Relaxed structures: Pm-3m HfRu(100) on I4/mmm SnF4(001)

8 cells of HfRu(100) on 5 of SnF4(001), with [01-1] along [120]; the film is strained by −0.2% and −0.2% in the plane and +0.2% along its normal. The learned potential PET-MAD placed the film on the substrate, for up to three pairs of terminations. DFT then relaxed up to 6 Å on each side of the interface, with the rest of the substrate held and the rest of the film rigid, and the same atoms of each slab alone.

The interface (100 F, 32 Hf, 32 Ru and 25 Sn atoms), relaxed in r2SCAN+rVV10:
189
Lattice="4.0647 8.1294 0 -8.1294 4.0647 0 0 0 46.08" pbc="T T F"
F -4.076 4.065 6.943
F -0.011 4.065 6.943
F -4.076 8.13 6.943
F -0.011 8.13 6.943
F 4.053 8.13 6.943
F -0.002 2.03 8.806
F -6.101 4.061 8.806
Sn -4.068 4.061 8.82
F -2.037 4.061 8.806
Sn -0.004 4.061 8.82
F 2.028 4.061 8.806
F -4.066 6.095 8.806
F -0.002 6.095 8.806
Sn -4.068 8.126 8.82
F -2.037 8.126 8.806
Sn -0.004 8.126 8.82
F 2.028 8.126 8.806
Sn 4.061 8.126 8.82
F -4.066 10.159 8.806
F -0.002 10.159 8.806
F -0.004 0.003 10.711
F -4.069 4.067 10.711
F -0.004 4.067 10.711
F -4.069 8.132 10.711
F -0.004 8.132 10.711
F -2.034 2.034 10.844
F -6.099 6.099 10.844
F -2.034 6.099 10.844
F 2.03 6.099 10.844
F -2.034 10.163 10.844
F -4.065 2.032 12.735
Sn -2.032 2.032 12.735
F 0 2.032 12.735
F -6.097 4.065 12.735
F -2.032 4.065 12.735
F 2.032 4.065 12.735
Sn -6.097 6.097 12.735
F -4.065 6.097 12.735
Sn -2.032 6.097 12.735
F 0 6.097 12.735
Sn 2.032 6.097 12.735
F -2.032 8.129 12.735
F 2.032 8.129 12.735
F -4.065 10.162 12.735
Sn -2.032 10.162 12.735
F 0 0 14.638
F -2.032 2.032 14.635
F -4.065 4.065 14.638
F 0 4.065 14.638
F -6.097 6.097 14.635
F -2.032 6.097 14.635
F 2.032 6.097 14.635
F -4.065 8.129 14.638
F 0 8.129 14.638
F -2.032 10.162 14.635
Sn 0 0 16.538
F -4.065 2.032 16.538
F 0 2.032 16.538
F -6.097 4.065 16.538
Sn -4.065 4.065 16.538
F -2.032 4.065 16.538
Sn 0 4.065 16.538
F 2.032 4.065 16.538
F -4.065 6.097 16.538
F 0 6.097 16.538
Sn -4.065 8.129 16.538
F -2.032 8.129 16.538
Sn 0 8.129 16.538
F 2.032 8.129 16.538
F -4.065 10.162 16.538
F 0 0 18.438
F -2.032 2.032 18.441
F -4.065 4.065 18.438
F 0 4.065 18.438
F -6.097 6.097 18.441
F -2.032 6.097 18.441
F 2.032 6.097 18.441
F -4.065 8.129 18.438
F 0 8.129 18.438
F -2.032 10.162 18.441
F -4.065 2.032 20.341
Sn -2.032 2.032 20.341
F 0 2.032 20.341
F -6.097 4.065 20.341
F -2.032 4.065 20.341
F 2.032 4.065 20.341
Sn -6.097 6.097 20.341
F -4.065 6.097 20.341
Sn -2.032 6.097 20.341
F 0 6.097 20.341
Sn 2.032 6.097 20.341
F -2.032 8.129 20.341
F 2.032 8.129 20.341
F -4.065 10.162 20.341
Sn -2.032 10.162 20.341
F 0.016 8.254 22.13
F -1.979 2.075 22.233
F -3.883 4.054 22.183
F -6.027 6.136 22.226
F 1.991 6.1 22.244
F -2.054 6.179 22.241
F -4.147 8.136 22.216
F -2.071 10.164 22.235
F -4.139 11.97 22.238
F -0.108 4.434 22.732
F 0.13 1.875 23.761
F -6.001 4.047 23.909
Sn 0.068 7.789 24.045
Sn -4 3.881 24.059
Sn -4.074 7.993 24.096
Sn -3.949 12.057 24.12
F -3.964 5.954 24.161
F -0.006 10.065 24.187
F -6.107 8.025 24.336
F -2.15 8.19 24.341
F -4.186 10.034 24.345
Sn 0.006 3.75 24.493
F -2.03 3.721 24.55
F 2.357 8.284 24.73
F -0.18 5.237 25.771
F 0.261 2.586 26.049
F -7.412 3.853 25.982
F -4.241 4.096 25.981
F -4.197 7.846 26.036
F -0.208 8.808 26.451
Ru -1.611 8.514 28.026
Ru -6.927 3.53 28.099
Ru -3.826 4.434 28.092
Ru -0.624 5.434 28.067
Ru -4.712 7.576 28.125
Ru 1.206 9.481 28.076
Ru 0.276 2.491 28.156
Ru 2.333 6.518 28.155
Hf -0.746 0.438 29.447
Hf -4.816 2.462 29.435
Hf -1.77 3.466 29.403
Hf -5.796 5.507 29.427
Hf -2.731 6.481 29.381
Hf -3.747 9.577 29.425
Hf 1.338 4.467 29.455
Hf 0.294 7.488 29.467
Ru -2.76 1.436 31.161
Ru 0.291 2.45 31.174
Ru -6.819 3.468 31.164
Ru -3.771 4.481 31.153
Ru -0.724 5.486 31.157
Ru 2.335 6.512 31.177
Ru -4.772 7.524 31.163
Ru -1.747 8.534 31.151
Hf -0.72 0.419 32.689
Hf -4.788 2.448 32.682
Hf -1.739 3.462 32.678
Hf 1.313 4.475 32.689
Hf -5.801 5.497 32.682
Hf -2.754 6.51 32.673
Hf 0.293 7.527 32.691
Hf -3.766 9.557 32.683
Ru -2.753 1.43 34.342
Ru 0.296 2.446 34.342
Ru -6.818 3.463 34.342
Ru -3.769 4.479 34.342
Ru -0.721 5.495 34.342
Ru 2.328 6.511 34.342
Ru -4.785 7.527 34.342
Ru -1.737 8.543 34.342
Hf -0.718 0.415 35.946
Hf -4.783 2.447 35.946
Hf -1.734 3.463 35.946
Hf 1.315 4.48 35.946
Hf -5.799 5.496 35.946
Hf -2.75 6.512 35.946
Hf 0.298 7.528 35.946
Hf -3.766 9.561 35.946
Ru -2.754 1.427 37.636
Ru 0.294 2.443 37.636
Ru -6.819 3.46 37.636
Ru -3.77 4.476 37.636
Ru -0.722 5.492 37.636
Ru 2.327 6.508 37.636
Ru -4.786 7.524 37.636
Ru -1.738 8.54 37.636
Hf -0.72 0.415 39.181
Hf -4.785 2.447 39.181
Hf -1.736 3.463 39.181
Hf 1.313 4.479 39.181
Hf -5.801 5.496 39.181
Hf -2.752 6.512 39.181
Hf 0.296 7.528 39.181
Hf -3.768 9.56 39.181

The strained slab of Pm-3m HfRu(100) alone (32 Hf and 32 Ru atoms), relaxed in r2SCAN+rVV10:
64
Lattice="4.0647 8.1294 0 -8.1294 4.0647 0 0 0 25.6" pbc="T T F"
Ru -2.784 1.422 7.322
Ru 0.268 2.437 7.318
Ru -6.842 3.451 7.322
Ru -3.797 4.469 7.323
Ru -0.751 5.487 7.322
Ru 2.3 6.502 7.32
Ru -4.81 7.516 7.322
Ru -1.764 8.534 7.324
Hf -0.748 0.405 8.603
Hf -4.812 2.438 8.61
Hf -1.763 3.453 8.605
Hf 1.285 4.47 8.603
Hf -5.829 5.486 8.606
Hf -2.78 6.502 8.609
Hf 0.269 7.518 8.607
Hf -3.796 9.551 8.607
Ru -2.78 1.421 10.351
Ru 0.268 2.438 10.351
Ru -6.845 3.454 10.351
Ru -3.797 4.47 10.352
Ru -0.748 5.486 10.351
Ru 2.3 6.502 10.35
Ru -4.813 7.519 10.351
Ru -1.764 8.535 10.352
Hf -0.748 0.406 11.864
Hf -4.813 2.438 11.865
Hf -1.764 3.455 11.864
Hf 1.284 4.471 11.864
Hf -5.829 5.487 11.865
Hf -2.78 6.503 11.865
Hf 0.268 7.519 11.865
Hf -3.797 9.552 11.865
Ru -2.781 1.422 13.524
Ru 0.268 2.438 13.524
Ru -6.845 3.455 13.524
Ru -3.797 4.471 13.524
Ru -0.748 5.487 13.524
Ru 2.3 6.503 13.524
Ru -4.813 7.519 13.524
Ru -1.764 8.536 13.524
Hf -0.746 0.407 15.129
Hf -4.81 2.44 15.129
Hf -1.762 3.456 15.129
Hf 1.287 4.472 15.129
Hf -5.826 5.488 15.129
Hf -2.778 6.504 15.129
Hf 0.271 7.52 15.129
Hf -3.794 9.553 15.129
Ru -2.782 1.419 16.819
Ru 0.267 2.436 16.819
Ru -6.846 3.452 16.819
Ru -3.798 4.468 16.819
Ru -0.749 5.484 16.819
Ru 2.299 6.5 16.819
Ru -4.814 7.516 16.819
Ru -1.766 8.533 16.819
Hf -0.747 0.407 18.363
Hf -4.812 2.439 18.363
Hf -1.764 3.455 18.363
Hf 1.285 4.471 18.363
Hf -5.828 5.488 18.363
Hf -2.78 6.504 18.363
Hf 0.269 7.52 18.363
Hf -3.796 9.552 18.363
